Relaxed structures from a DFT study of Si on Sc's site at the superlattice intrinsic stacking fault on (111) in Al3Sc (Pm-3m)

They can include metastable forms and reference structures, such as a clean host or a free molecule. Learned potentials proposed many of the starting structures, and made any amorphous part.

A guest at one site (Al90Sc29Si), relaxed in r2SCAN:
120
Lattice="8.6692 -5.0052 0 0 10.0104 0 -2.8897 -1.6684 23.5511" pbc="T T T"
Sc 5.784 -3.332 1.209
Al 1.448 -0.829 1.207
Al 4.339 -0.829 1.206
Al 7.23 -0.83 1.21
Al 0.003 1.674 1.207
Sc 2.894 1.674 1.195
Al 5.783 1.674 1.207
Al 1.448 4.177 1.206
Al 4.338 4.177 1.207
Al 7.229 4.177 1.211
Sc 0.004 6.68 1.209
Al 2.893 6.681 1.21
Al 7.23 -4.167 3.569
Sc 2.893 -1.663 3.569
Al 5.783 -1.661 3.57
Al 1.448 0.839 3.565
Al 4.339 0.84 3.569
Al 7.226 0.84 3.569
Sc 0.004 3.342 3.569
Al 2.894 3.343 3.569
Sc 5.782 3.342 3.57
Al 1.45 5.843 3.57
Al 4.337 5.843 3.569
Al 0.003 8.349 3.569
Al 4.336 -2.495 5.931
Al 7.232 -2.494 5.93
Sc 0.004 0.006 5.941
Al 2.894 0.003 5.93
Sc 5.783 0.006 5.946
Al 1.447 2.51 5.93
Al 4.34 2.509 5.929
Al 7.226 2.51 5.932
Al 0.005 5.008 5.931
Sc 2.894 5.011 5.946
Al 5.784 5.008 5.932
Al 1.453 7.515 5.93
Sc 5.786 -3.33 8.292
Al 1.455 -0.83 8.286
Al 4.332 -0.832 8.29
Al 7.237 -0.832 8.289
Al 0.006 1.68 8.286
Sc 2.896 1.675 8.29
Al 5.785 1.684 8.288
Al 1.443 4.173 8.29
Al 4.348 4.173 8.288
Al 7.226 4.175 8.29
Sc 0.006 6.681 8.292
Al 2.895 6.688 8.289
Al 7.3 -4.206 10.634
Al 5.782 -1.581 10.632
Al 1.381 0.8 10.634
Al 4.409 0.799 10.632
Al 7.158 0.799 10.633
Al 2.894 3.423 10.632
Al 1.519 5.803 10.632
Al 4.268 5.805 10.633
Al 0.005 8.43 10.634
Sc 2.892 -1.661 10.653
Sc 0.005 3.34 10.653
Sc 5.788 3.345 10.654
Al 2.891 -3.416 12.978
Sc 5.781 -3.332 12.961
Al -1.365 -0.785 12.992
Al 1.372 -0.783 12.992
Al 4.409 -0.786 12.977
Al 0.005 1.584 12.992
Al 5.784 1.588 12.978
Sc 2.895 1.675 12.961
Al -1.515 4.217 12.978
Al 1.521 4.216 12.977
Al 4.265 4.22 12.978
Sc 0.002 6.677 12.961
Al 4.355 -4.173 15.325
Sc 2.92 -1.68 15.297
Al 5.798 -1.679 15.33
Al 4.316 0.829 15.329
Al 2.873 3.328 15.329
Sc 5.75 3.323 15.295
Sc 0.002 3.373 15.297
Al -1.439 5.862 15.325
Al 1.442 5.866 15.33
Al 0.002 -1.616 15.386
Al -1.401 0.814 15.386
Al 1.405 0.815 15.388
Al 5.832 -5 17.672
Al 4.336 -2.495 17.677
Al 1.417 -2.437 17.673
Al 2.817 0.007 17.675
Sc 5.785 0.004 17.666
Al 1.412 2.441 17.675
Al -1.405 2.45 17.673
Al 4.338 2.508 17.682
Al 0.005 5.007 17.677
Sc 2.893 5.013 17.666
Al -1.417 7.556 17.672
Si -0.103 -0.056 17.821
Al 2.881 -3.33 20.03
Sc 5.753 -3.312 20.05
Al -1.429 -0.821 20.01
Al 1.427 -0.809 19.989
Al 4.331 -0.818 20.029
Al 0.01 1.645 19.989
Al 5.794 1.673 20.029
Al -1.446 4.165 20.03
Al 1.454 4.164 20.029
Al 4.343 4.186 20.029
Sc 0.005 6.644 20.05
Sc 2.926 1.693 20.052
Al 4.339 -4.166 22.4
Al 0.007 -1.663 22.385
Sc 2.896 -1.663 22.392
Al 5.786 -1.662 22.398
Al -1.44 0.842 22.385
Al 1.448 0.839 22.383
Al 4.338 0.838 22.4
Sc 0.005 3.345 22.392
Al 2.892 3.343 22.4
Sc 5.783 3.342 22.393
Al -1.441 5.846 22.4
Al 1.451 5.846 22.398

A guest at one site (Al90Sc29Si), relaxed in r2SCAN:
120
Lattice="8.6692 -5.0052 0 0 10.0104 0 -2.8897 -1.6684 23.5511" pbc="T T T"
Sc 5.753 -3.313 1.22
Al 1.426 -0.811 1.159
Al 4.328 -0.819 1.199
Al 7.223 -0.84 1.204
Al 0.007 1.645 1.159
Sc 2.924 1.691 1.223
Al 5.793 1.672 1.204
Al 1.452 4.163 1.199
Al 4.342 4.186 1.204
Al 7.239 4.183 1.192
Sc 0.005 6.643 1.22
Al 2.881 6.681 1.204
Al 7.23 -4.164 3.559
Sc 2.896 -1.665 3.563
Al 5.786 -1.66 3.571
Al 1.446 0.838 3.554
Al 4.339 0.837 3.573
Al 7.226 0.839 3.57
Sc 0.003 3.345 3.563
Al 2.892 3.344 3.573
Sc 5.783 3.342 3.564
Al 1.453 5.845 3.571
Al 4.337 5.843 3.57
Al 0.006 8.348 3.559
Al 4.34 -2.497 5.931
Al 7.232 -2.494 5.929
Sc 0.005 0.006 5.928
Al 2.895 0.004 5.929
Sc 5.785 0.007 5.942
Al 1.448 2.51 5.929
Al 4.343 2.511 5.933
Al 7.227 2.509 5.929
Al 0.005 5.012 5.931
Sc 2.896 5.011 5.942
Al 5.784 5.009 5.929
Al 1.453 7.515 5.929
Sc 5.787 -3.331 8.293
Al 1.457 -0.83 8.283
Al 4.332 -0.832 8.286
Al 7.238 -0.831 8.285
Al 0.007 1.682 8.283
Sc 2.896 1.675 8.296
Al 5.787 1.685 8.284
Al 1.442 4.173 8.286
Al 4.35 4.174 8.284
Al 7.223 4.173 8.283
Sc 0.006 6.682 8.293
Al 2.896 6.689 8.285
Al 7.3 -4.208 10.627
Al 5.785 -1.58 10.629
Al 1.377 0.798 10.629
Al 4.412 0.799 10.629
Al 7.159 0.8 10.629
Sc 5.785 3.343 10.65
Al 2.895 3.426 10.629
Al 1.522 5.804 10.629
Al 4.269 5.805 10.629
Al 0.003 8.431 10.627
Sc 2.894 -1.662 10.652
Sc 0.005 3.342 10.652
Al 2.897 -3.415 12.98
Sc 5.783 -3.329 12.955
Al -1.375 -0.79 12.982
Al 1.376 -0.787 12.98
Al 4.41 -0.785 12.979
Al 0.003 1.59 12.98
Al 5.785 1.597 12.983
Sc 2.893 1.673 12.955
Al -1.512 4.221 12.98
Al 1.522 4.216 12.979
Al 4.273 4.216 12.983
Sc 0.006 6.678 12.955
Al 4.348 -4.162 15.322
Al 0.002 -1.674 15.326
Sc 2.891 -1.665 15.316
Al 5.781 -1.672 15.32
Al -1.452 0.844 15.326
Al 1.453 0.842 15.318
Al 4.33 0.844 15.325
Sc 0.001 3.341 15.316
Al 2.893 3.332 15.325
Sc 5.783 3.342 15.34
Al 1.44 5.848 15.32
Al -1.433 5.852 15.322
Al 5.784 -4.994 17.695
Al 1.446 -2.497 17.677
Al 4.34 -2.501 17.676
Sc 0.006 0.007 17.666
Al 2.894 0.005 17.675
Sc 5.783 0.004 17.667
Al -1.443 2.506 17.677
Al 1.449 2.509 17.675
Al 4.334 2.506 17.694
Al 0.001 5.014 17.676
Sc 2.892 5.012 17.667
Al -1.435 7.511 17.695
Al 2.91 -3.34 20.044
Sc 5.786 -3.296 20.028
Al 1.437 -0.84 20.041
Al 4.337 -0.816 20.041
Al -0.012 1.67 20.041
Sc 2.862 1.656 20.025
Al -1.44 4.195 20.044
Al 1.459 4.169 20.041
Sc 0.036 6.664 20.028
Al -1.479 -0.851 20.106
Al 5.786 1.719 20.097
Al 4.378 4.156 20.097
Al 4.378 -4.223 22.394
Al -0.073 -1.662 22.397
Sc 2.897 -1.663 22.397
Al 5.785 -1.666 22.397
Al -1.479 0.773 22.397
Al 1.449 0.84 22.405
Al 4.361 0.874 22.394
Sc 0.006 3.346 22.397
Al 2.935 3.344 22.394
Al 1.447 5.848 22.397
Al -1.471 5.907 22.394
Si 5.635 3.256 22.545

A guest at one site (Al90Sc29Si), relaxed in r2SCAN:
120
Lattice="8.6692 -5.0052 0 0 10.0104 0 -2.8897 -1.6684 23.5511" pbc="T T T"
Sc 5.782 -3.34 1.212
Al 1.447 -0.835 1.211
Al 4.338 -0.836 1.21
Al 7.227 -0.836 1.21
Al 0.003 1.666 1.211
Sc 2.893 1.667 1.211
Al 5.781 1.667 1.209
Al 1.448 4.17 1.21
Al 4.337 4.169 1.209
Al 7.226 4.169 1.207
Sc 0.001 6.673 1.212
Al 2.892 6.672 1.21
Al 7.229 -4.173 3.577
Sc 2.893 -1.67 3.572
Al 5.782 -1.669 3.577
Al 1.449 0.833 3.576
Al 4.338 0.833 3.575
Al 7.226 0.833 3.576
Sc 0.003 3.335 3.572
Al 2.893 3.335 3.575
Sc 5.782 3.335 3.569
Al 1.448 5.837 3.577
Al 4.337 5.837 3.576
Al 0.003 8.342 3.577
Al 4.336 -2.502 5.943
Al 7.231 -2.503 5.943
Sc 0.006 0 5.949
Al 2.894 -0.005 5.937
Sc 5.781 -0.001 5.948
Al 1.446 2.504 5.938
Al 4.342 2.504 5.937
Al 7.225 2.503 5.943
Al 0.004 5.001 5.943
Sc 2.893 5.002 5.948
Al 5.783 5.001 5.943
Al 1.451 7.509 5.943
Sc 5.786 -3.337 8.32
Al 1.462 -0.835 8.296
Al 4.329 -0.835 8.299
Al 7.222 -0.83 8.29
Al 0.011 1.678 8.296
Sc 2.896 1.668 8.316
Al 5.779 1.677 8.296
Al 1.445 4.161 8.299
Al 4.345 4.161 8.296
Al 7.236 4.174 8.291
Sc 0.006 6.674 8.32
Al 2.895 6.665 8.29
Al 7.333 -4.195 10.647
Sc 2.894 -1.725 10.649
Al 5.75 -1.568 10.646
Al 7.124 0.81 10.648
Sc -0.044 3.364 10.649
Sc 5.833 3.364 10.648
Al 1.52 5.758 10.646
Al 4.267 5.759 10.648
Al 0.037 8.443 10.647
Al 1.458 0.838 10.702
Al 4.332 0.837 10.702
Al 2.894 3.327 10.702
Sc 5.78 -3.338 12.948
Sc 0.002 6.67 12.948
Al 2.894 -3.485 12.98
Al -1.317 -0.764 12.981
Al 1.433 -0.762 12.974
Al 4.349 -0.76 12.972
Al 0.059 1.618 12.974
Al 5.721 1.621 12.975
Al 1.519 4.141 12.973
Al 4.267 4.138 12.975
Al -1.568 4.243 12.98
Si 2.87 1.651 13.098
Al 4.349 -4.185 15.305
Al 0.017 -1.677 15.308
Sc 2.89 -1.712 15.31
Al 5.764 -1.675 15.307
Al -1.442 0.849 15.308
Al 1.472 0.848 15.274
Al 4.307 0.851 15.271
Al 2.892 3.3 15.27
Sc -0.035 3.355 15.311
Sc 5.817 3.355 15.314
Al 1.433 5.825 15.307
Al -1.447 5.854 15.305
Al 5.778 -5.004 17.671
Al 1.444 -2.503 17.671
Al 4.34 -2.502 17.67
Sc -0.001 -0.003 17.656
Al 2.891 -0.001 17.655
Sc 5.784 -0.002 17.655
Al -1.443 2.498 17.671
Al 1.446 2.5 17.656
Al 4.335 2.5 17.656
Al 0.005 5.005 17.67
Sc 2.892 5.006 17.655
Al -1.442 7.502 17.671
Al 2.892 -3.337 20.035
Sc 5.782 -3.338 20.033
Al -1.444 -0.836 20.037
Al 1.448 -0.835 20.029
Al 4.336 -0.835 20.03
Al 0.003 1.668 20.029
Sc 2.893 1.668 20.015
Al 5.782 1.667 20.029
Al -1.441 4.169 20.035
Al 1.447 4.169 20.03
Al 4.337 4.17 20.03
Sc 0.003 6.672 20.033
Al 4.337 -4.173 22.398
Al 0.003 -1.669 22.396
Sc 2.893 -1.67 22.398
Al 5.782 -1.668 22.397
Al -1.442 0.833 22.396
Al 1.449 0.834 22.392
Al 4.336 0.834 22.392
Sc 0.003 3.337 22.398
Al 2.893 3.334 22.392
Sc 5.782 3.335 22.398
Al -1.443 5.838 22.398
Al 1.449 5.838 22.397

A guest at one site (Al90Sc29Si), relaxed in r2SCAN:
120
Lattice="8.6692 -5.0052 0 0 10.0104 0 -2.8897 -1.6684 23.5511" pbc="T T T"
Sc 5.781 -3.331 1.214
Al 1.445 -0.828 1.208
Al 4.336 -0.829 1.211
Al 7.227 -0.83 1.211
Al 0.002 1.672 1.208
Sc 2.891 1.673 1.211
Al 5.782 1.671 1.213
Al 1.447 4.176 1.211
Al 4.335 4.178 1.213
Al 7.228 4.177 1.209
Sc 0.002 6.678 1.214
Al 2.891 6.679 1.211
Al 7.229 -4.167 3.575
Sc 2.891 -1.663 3.574
Al 5.782 -1.661 3.576
Al 1.446 0.839 3.572
Al 4.338 0.838 3.576
Al 7.226 0.839 3.575
Sc 0.002 3.341 3.574
Al 2.891 3.344 3.576
Sc 5.782 3.342 3.574
Al 1.449 5.844 3.576
Al 4.336 5.845 3.575
Al 0.002 8.35 3.575
Al 4.336 -2.494 5.941
Al 7.231 -2.495 5.938
Sc 0.004 0.007 5.95
Al 2.894 0.004 5.94
Al 1.447 2.51 5.94
Al 4.342 2.511 5.94
Al 7.226 2.51 5.94
Al 0.005 5.008 5.941
Al 5.784 5.009 5.94
Al 1.451 7.516 5.938
Sc 5.783 0.007 5.951
Sc 2.894 5.011 5.951
Sc 5.787 -3.329 8.301
Al 1.455 -0.83 8.3
Al 4.335 -0.828 8.304
Al 7.238 -0.827 8.302
Al 0.005 1.681 8.3
Sc 2.898 1.677 8.302
Al 5.787 1.684 8.298
Al 1.447 4.174 8.304
Al 4.348 4.176 8.298
Al 7.225 4.175 8.299
Sc 0.007 6.682 8.301
Al 2.899 6.688 8.302
Al 7.3 -4.211 10.635
Al 5.786 -1.567 10.632
Al 1.371 0.795 10.634
Al 4.42 0.803 10.639
Al 7.154 0.803 10.64
Al 2.902 3.432 10.639
Al 1.532 5.8 10.632
Al 4.269 5.8 10.64
Al 0 8.433 10.635
Sc 2.897 -1.659 10.674
Sc 0.008 3.345 10.674
Sc 5.787 3.345 10.681
Sc 5.779 -3.284 12.931
Sc 2.873 1.663 12.937
Sc 0.042 6.653 12.931
Al 2.92 -3.421 12.988
Al -1.425 -0.818 13.035
Al 1.36 -0.795 12.988
Al 4.414 -0.754 12.989
Al -0.012 1.581 12.988
Al -1.507 4.245 12.988
Al 1.551 4.206 12.989
Al 5.79 1.685 13.053
Al 4.351 4.177 13.053
Al 4.379 -4.217 15.317
Al 0.013 -1.682 15.306
Sc 2.898 -1.659 15.311
Al 5.785 -1.668 15.323
Al -1.453 0.858 15.306
Al 1.471 0.853 15.311
Al 4.375 0.917 15.322
Sc 0.009 3.345 15.311
Al 2.978 3.336 15.322
Al 1.444 5.85 15.323
Al -1.466 5.907 15.317
Si 6.083 3.516 15.471
Al 5.768 -5.015 17.645
Al 4.365 2.524 17.62
Al -1.463 7.508 17.645
Al 1.446 -2.489 17.67
Al 4.339 -2.51 17.662
Sc 0.028 0.02 17.659
Al 2.906 0.015 17.671
Sc 5.78 -0.03 17.671
Al -1.436 2.503 17.67
Al 1.463 2.516 17.671
Al -0.008 5.018 17.662
Sc 2.861 5.027 17.671
Al 2.896 -3.335 20.037
Sc 5.783 -3.328 20.033
Al -1.441 -0.828 20.018
Al 1.444 -0.827 20.034
Al 4.336 -0.826 20.037
Al 0.002 1.67 20.034
Sc 2.887 1.671 20.042
Al 5.777 1.674 20.016
Al -1.444 4.182 20.037
Al 1.45 4.174 20.037
Al 4.335 4.172 20.016
Sc 0.006 6.679 20.033
Al 4.338 -4.167 22.398
Al 0.002 -1.663 22.395
Sc 2.893 -1.663 22.396
Al 5.783 -1.66 22.4
Al -1.443 0.839 22.395
Al 1.444 0.838 22.4
Al 4.339 0.839 22.396
Sc 0.003 3.343 22.396
Al 2.892 3.344 22.396
Sc 5.781 3.342 22.378
Al -1.443 5.846 22.398
Al 1.451 5.844 22.4

A guest at one site (Al90Sc29Si), relaxed in r2SCAN:
120
Lattice="8.6692 -5.0052 0 0 10.0104 0 -2.8897 -1.6684 23.5511" pbc="T T T"
Sc 5.782 -3.33 1.211
Al 1.445 -0.828 1.209
Al 4.336 -0.828 1.208
Al 7.227 -0.829 1.213
Al 0.001 1.675 1.209
Sc 2.891 1.676 1.198
Al 5.781 1.675 1.209
Al 1.446 4.178 1.209
Al 4.336 4.178 1.209
Al 7.227 4.178 1.213
Sc 0.001 6.681 1.21
Al 2.891 6.683 1.21
Al 7.228 -4.167 3.571
Sc 2.891 -1.662 3.569
Al 5.781 -1.661 3.573
Al 1.446 0.84 3.568
Al 4.337 0.84 3.571
Al 7.224 0.84 3.571
Sc 0.001 3.342 3.572
Al 2.891 3.344 3.571
Sc 5.78 3.342 3.572
Al 1.448 5.844 3.572
Al 4.335 5.844 3.571
Al 0.001 8.349 3.572
Al 4.334 -2.495 5.933
Al 7.229 -2.495 5.932
Sc 0.002 0.005 5.943
Al 2.892 0.003 5.932
Sc 5.781 0.005 5.947
Al 1.445 2.509 5.932
Al 4.338 2.508 5.931
Al 7.224 2.509 5.933
Al 0.002 5.008 5.933
Sc 2.891 5.01 5.947
Al 5.781 5.007 5.933
Al 1.45 7.515 5.932
Sc 5.784 -3.332 8.294
Al 1.453 -0.831 8.288
Al 4.33 -0.833 8.292
Al 7.234 -0.834 8.29
Al 0.004 1.678 8.288
Sc 2.893 1.674 8.292
Al 5.782 1.683 8.289
Al 1.441 4.171 8.292
Al 4.346 4.171 8.29
Al 7.224 4.174 8.292
Sc 0.004 6.679 8.294
Al 2.893 6.687 8.29
Al 7.297 -4.208 10.636
Al 5.78 -1.583 10.633
Al 1.378 0.798 10.635
Al 4.406 0.797 10.633
Al 7.156 0.796 10.634
Al 2.891 3.421 10.634
Al 1.517 5.8 10.633
Al 4.266 5.802 10.635
Al 0.002 8.428 10.635
Sc 2.89 -1.663 10.655
Sc 0.003 3.338 10.654
Sc 5.785 3.342 10.655
Al 2.889 -3.419 12.98
Sc 5.778 -3.335 12.962
Al -1.367 -0.787 12.993
Al 1.37 -0.786 12.992
Al 4.408 -0.789 12.978
Al 0.002 1.58 12.994
Al 5.783 1.585 12.979
Sc 2.893 1.671 12.963
Al -1.517 4.213 12.98
Al 1.518 4.212 12.978
Al 4.262 4.217 12.979
Sc 0 6.675 12.959
Al 4.352 -4.177 15.326
Sc 2.92 -1.683 15.296
Al 5.798 -1.683 15.333
Al 4.317 0.826 15.329
Al 2.869 3.322 15.332
Sc 5.746 3.323 15.296
Sc -0.001 3.364 15.302
Al -1.44 5.858 15.325
Al 1.439 5.858 15.329
Al -0.001 -1.622 15.38
Al -1.402 0.808 15.396
Al 1.402 0.81 15.392
Al 5.847 -4.999 17.676
Al 1.44 -2.472 17.667
Al 4.336 -2.497 17.682
Al 2.821 0.006 17.678
Sc 5.784 0.003 17.667
Al -1.402 2.435 17.68
Al 1.405 2.435 17.679
Al 4.334 2.507 17.684
Al 0.002 5.001 17.674
Sc 2.889 5.01 17.668
Al -1.439 7.534 17.666
Si -0.014 -0.245 17.851
Al 2.882 -3.333 20.033
Al -1.44 -0.81 20.016
Al 1.441 -0.807 20.013
Al 4.33 -0.817 20.029
Al 0.004 1.641 19.98
Al 5.789 1.671 20.033
Al -1.446 4.166 20.032
Al 1.45 4.166 20.033
Al 4.343 4.188 20.028
Sc 0.002 6.654 20.045
Sc 5.751 -3.309 20.053
Sc 2.922 1.696 20.055
Al 4.338 -4.165 22.403
Al 0.003 -1.662 22.39
Sc 2.894 -1.662 22.394
Al 5.785 -1.66 22.4
Al -1.44 0.845 22.386
Al 1.444 0.844 22.387
Al 4.336 0.84 22.402
Sc 0.002 3.348 22.398
Al 2.889 3.346 22.402
Sc 5.781 3.343 22.395
Al -1.443 5.847 22.4
Al 1.447 5.847 22.399

A guest at one site (Al90Sc29Si), relaxed in r2SCAN:
120
Lattice="8.6692 -5.0052 0 0 10.0104 0 -2.8897 -1.6684 23.5511" pbc="T T T"
Sc 5.787 -3.33 1.213
Al 1.451 -0.83 1.217
Al 4.342 -0.828 1.215
Al 7.236 -0.83 1.216
Al 0.008 1.67 1.217
Sc 2.9 1.673 1.217
Al 5.79 1.667 1.202
Al 1.455 4.173 1.215
Al 4.34 4.179 1.202
Al 7.235 4.176 1.197
Sc 0.011 6.675 1.213
Al 2.9 6.681 1.216
Al 7.237 -4.169 3.572
Sc 2.9 -1.662 3.573
Al 5.79 -1.662 3.578
Al 1.458 0.841 3.579
Al 4.348 0.836 3.574
Al 7.231 0.837 3.572
Sc 0.012 3.341 3.573
Al 2.899 3.346 3.574
Sc 5.79 3.342 3.558
Al 1.457 5.843 3.578
Al 4.342 5.842 3.572
Al 0.009 8.35 3.572
Al 4.344 -2.497 5.936
Al 7.236 -2.498 5.935
Al 2.9 0.004 5.936
Sc 5.789 0.005 5.95
Al 1.454 2.508 5.936
Al 4.348 2.509 5.93
Al 7.231 2.51 5.932
Al 0.01 5.009 5.936
Sc 2.899 5.009 5.95
Al 5.791 5.005 5.932
Al 1.456 7.513 5.935
Sc 0.01 0.005 5.951
Sc 5.792 -3.332 8.298
Al 1.465 -0.833 8.29
Al 4.34 -0.833 8.292
Al 7.243 -0.832 8.29
Al 0.012 1.683 8.29
Sc 2.902 1.674 8.294
Al 5.791 1.682 8.29
Al 1.449 4.173 8.292
Al 4.354 4.172 8.29
Al 7.227 4.171 8.291
Sc 0.012 6.68 8.298
Al 2.902 6.687 8.29
Al 7.31 -4.207 10.635
Al 5.789 -1.579 10.635
Al 1.391 0.801 10.639
Al 4.412 0.802 10.637
Al 7.163 0.8 10.636
Al 2.901 3.418 10.637
Al 1.528 5.8 10.635
Al 4.276 5.801 10.636
Al 0.013 8.432 10.635
Sc 2.903 -1.666 10.654
Sc 0.01 3.345 10.654
Sc 5.794 3.344 10.654
Al 2.902 -3.416 12.981
Sc 5.79 -3.331 12.962
Al -1.363 -0.788 12.983
Al 1.388 -0.789 12.983
Al 4.413 -0.788 12.983
Al 0.012 1.594 12.983
Al 5.792 1.594 12.985
Sc 2.904 1.675 12.979
Al -1.506 4.219 12.981
Al 1.526 4.214 12.983
Al 4.278 4.216 12.985
Sc 0.011 6.677 12.962
Al 4.355 -4.164 15.324
Al 0.008 -1.673 15.327
Sc 2.897 -1.67 15.324
Al 5.787 -1.672 15.325
Al -1.444 0.842 15.327
Al 1.46 0.842 15.331
Al 4.339 0.844 15.341
Sc 0.003 3.342 15.324
Al 2.901 3.334 15.341
Sc 5.792 3.343 15.323
Al 1.446 5.846 15.325
Al -1.427 5.851 15.324
Al 5.777 -5.003 17.686
Al 1.448 -2.495 17.686
Al 4.351 -2.489 17.692
Sc -0.012 -0.008 17.665
Al 2.915 0.008 17.687
Sc 5.823 -0.011 17.657
Al -1.436 2.499 17.686
Al 1.465 2.519 17.687
Al 4.312 2.488 17.74
Al 0.022 5.011 17.692
Sc 2.903 5.047 17.657
Al -1.443 7.503 17.686
Si 2.655 1.534 19.797
Al 2.901 -3.333 20.037
Sc 5.791 -3.335 20.047
Al -1.444 -0.834 20.046
Al 4.314 -0.769 20.045
Al 5.705 1.669 20.041
Al 1.492 4.118 20.045
Al 4.299 4.104 20.041
Al -1.435 4.177 20.037
Sc 0.008 6.682 20.047
Al 1.472 -0.814 20.056
Al 0.032 1.68 20.057
Al 1.495 0.862 22.346
Al 4.302 0.86 22.333
Al 2.897 3.295 22.333
Al 4.347 -4.185 22.398
Al 0.02 -1.658 22.403
Sc 2.903 -1.701 22.418
Al 5.775 -1.662 22.4
Al -1.425 0.845 22.403
Sc -0.021 3.363 22.419
Sc 5.813 3.355 22.412
Al 1.449 5.831 22.4
Al -1.45 5.856 22.398

A guest at one site (Al90Sc29Si), relaxed in r2SCAN:
120
Lattice="8.6692 -5.0052 0 0 10.0104 0 -2.8897 -1.6684 23.5511" pbc="T T T"
Al 1.405 -0.811 1.145
Al -0.002 1.627 1.145
Sc 5.748 -3.313 1.229
Al 4.32 -0.821 1.206
Al 7.218 -0.844 1.211
Sc 2.911 1.684 1.226
Al 5.788 1.673 1.213
Al 1.447 4.156 1.206
Al 4.34 4.181 1.213
Al 7.26 4.195 1.162
Sc 0.003 6.639 1.229
Al 2.876 6.677 1.211
Al 7.224 -4.165 3.561
Sc 2.892 -1.668 3.569
Al 5.781 -1.661 3.577
Al 1.443 0.836 3.557
Al 4.334 0.835 3.578
Al 7.221 0.838 3.575
Sc -0.001 3.343 3.569
Al 2.888 3.341 3.578
Sc 5.78 3.34 3.57
Al 1.449 5.842 3.577
Al 4.333 5.84 3.575
Al 0.002 8.344 3.561
Al 4.335 -2.498 5.936
Al 7.227 -2.498 5.933
Sc 0.001 0.004 5.933
Al 2.89 0.004 5.933
Sc 5.781 0.005 5.948
Al 1.446 2.506 5.933
Al 4.341 2.509 5.938
Al 7.224 2.507 5.934
Al 0.001 5.008 5.936
Sc 2.892 5.009 5.948
Al 5.781 5.008 5.934
Al 1.447 7.512 5.933
Sc 5.783 -3.332 8.297
Al 1.453 -0.832 8.287
Al 4.328 -0.834 8.291
Al 7.234 -0.834 8.29
Al 0.003 1.679 8.287
Sc 2.893 1.674 8.3
Al 5.783 1.683 8.289
Al 1.439 4.17 8.291
Al 4.346 4.171 8.289
Al 7.219 4.171 8.287
Sc 0.003 6.679 8.297
Al 2.892 6.687 8.29
Al 7.297 -4.21 10.632
Al 5.781 -1.582 10.633
Al 1.374 0.797 10.634
Al 4.408 0.797 10.633
Al 7.156 0.797 10.634
Al 2.892 3.424 10.633
Al 1.518 5.802 10.632
Al 4.266 5.803 10.634
Al 0 8.429 10.632
Sc 2.891 -1.664 10.656
Sc 0.002 3.34 10.656
Sc 5.781 3.341 10.654
Al 2.894 -3.416 12.984
Sc 5.781 -3.332 12.958
Al -1.377 -0.792 12.985
Al 1.374 -0.789 12.985
Al 4.407 -0.788 12.983
Al 0.001 1.589 12.985
Al 5.782 1.595 12.987
Sc 2.891 1.672 12.961
Al -1.514 4.219 12.984
Al 1.518 4.215 12.983
Al 4.27 4.215 12.987
Sc 0.002 6.677 12.958
Al 4.346 -4.164 15.326
Al 0.001 -1.674 15.329
Sc 2.89 -1.666 15.322
Al 5.78 -1.675 15.324
Al -1.452 0.843 15.329
Al 1.453 0.842 15.324
Al 4.329 0.842 15.329
Sc -0.001 3.341 15.322
Al 2.891 3.333 15.329
Sc 5.782 3.342 15.342
Al 1.437 5.847 15.324
Al -1.436 5.85 15.326
Al 5.785 -4.998 17.698
Al 1.444 -2.497 17.682
Al 4.338 -2.502 17.68
Sc 0.006 0.006 17.669
Al 2.891 0.005 17.683
Sc 5.781 0.001 17.674
Al -1.443 2.504 17.682
Al 1.448 2.506 17.683
Al 4.334 2.505 17.693
Al -0.001 5.013 17.68
Sc 2.888 5.011 17.674
Al -1.439 7.514 17.698
Sc 5.785 -3.295 20.033
Al 1.434 -0.838 20.045
Al 4.333 -0.823 20.047
Al -0.011 1.666 20.045
Sc 2.87 1.66 20.042
Al 1.45 4.168 20.047
Sc 0.036 6.662 20.033
Al 2.905 -3.338 20.052
Al -1.474 -0.848 20.106
Al 5.797 1.686 20.064
Al -1.441 4.19 20.052
Al 4.356 4.182 20.064
Si 5.512 3.185 22.241
Al 4.373 -4.225 22.405
Al -0.083 -1.667 22.403
Sc 2.889 -1.664 22.403
Al 5.781 -1.666 22.4
Al -1.488 0.766 22.403
Al 1.435 0.831 22.41
Al 4.348 0.84 22.415
Sc 0.001 3.339 22.403
Al 2.899 3.35 22.415
Al 1.445 5.844 22.4
Al -1.475 5.904 22.405
